Relaxed crystal structures

Ta2Au (Cmme), relaxed in r2SCAN:
{"group": "Cmme", "cell": {"a": 3.495, "b": 4.529, "c": 13.52}, "sites": [["Au", "4g", 0, 0.25, 0.0867], ["Ta", "4g", 0, 0.25, 0.7515], ["Ta", "4g", 0, 0.25, 0.4141]]}

Ta2Os (P4/nmm), relaxed in r2SCAN:
{"group": "P4/nmm", "origin": 2, "cell": {"a": 3.193, "c": 9.834}, "sites": [["Os", "2c", 0.25, 0.25, 0.089], ["Ta", "2c", 0.25, 0.25, 0.7635], ["Ta", "2c", 0.25, 0.25, 0.4154]]}

Ta2B (Cmcm), relaxed in r2SCAN:
{"group": "Cmcm", "cell": {"a": 3.291, "b": 15.557, "c": 3.181}, "sites": [["Ta", "4c", 0, 0.0826, 0.25], ["Ta", "4c", 0, 0.3026, 0.25], ["B", "4c", 0, 0.4669, 0.25]]}
